Relaxed crystal structures

Bi2ZnB2O7 (Pba2), relaxed in HSE06:
{"group": "Pba2", "cell": {"a": 10.85, "b": 11.057, "c": 4.897}, "sites": [["Bi", "4c", 0.0176, 0.1893, 0.0015], ["Bi", "4c", 0.1809, 0.5356, 0], ["Zn", "4c", 0.2419, 0.2615, 0.5101], ["B", "4c", 0.0148, 0.6266, 0.4557], ["B", "4c", 0.1156, 0.9813, 0.4951], ["O", "2a", 0, 0, 0.6181], ["O", "2b", 0, 0.5, 0.3673], ["O", "4c", 0.0217, 0.6422, 0.7509], ["O", "4c", 0.0863, 0.2996, 0.3306], ["O", "4c", 0.1298, 0.6717, 0.3138], ["O", "4c", 0.1355, 0.0261, 0.2423], ["O", "4c", 0.1972, 0.9168, 0.6426], ["O", "4c", 0.2002, 0.176, 0.8437]]}

Tm5Pt2Te2 (Cmce), relaxed in HSE06:
{"group": "Cmce", "cell": {"a": 15.607, "b": 7.612, "c": 7.626}, "sites": [["Tm", "4a", 0, 0, 0], ["Tm", "16g", 0.1201, 0.1572, 0.3432], ["Pt", "8f", 0, 0.1412, 0.6387], ["Te", "8d", 0.2087, 0, 0]]}

Tm5Pt2Te2 (Cmcm), relaxed in HSE06:
{"group": "Cmcm", "cell": {"a": 4.036, "b": 15.526, "c": 14.673}, "sites": [["Tm", "4c", 0, 0.1114, 0.25], ["Tm", "8f", 0, 0.7551, 0.1298], ["Tm", "8f", 0, 0.4658, 0.129], ["Pt", "4c", 0, 0.2992, 0.25], ["Pt", "4c", 0, 0.9266, 0.25], ["Te", "8f", 0, 0.1175, 0.0359]]}

In2Ti2O7 (Pnma), relaxed in r2SCAN:
{"group": "Pnma", "cell": {"a": 7.128, "b": 6.997, "c": 9.871}, "sites": [["In", "4a", 0, 0, 0], ["In", "4c", 0.2447, 0.25, 0.2359], ["Ti", "4b", 0, 0, 0.5], ["Ti", "4c", 0.2779, 0.25, 0.7432], ["O", "4c", 0.0545, 0.25, 0.8471], ["O", "4c", 0.4349, 0.25, 0.0593], ["O", "4c", 0.4826, 0.25, 0.3687], ["O", "8d", 0.1469, 0.519, 0.3331], ["O", "8d", 0.234, 0.0654, 0.5935]]}
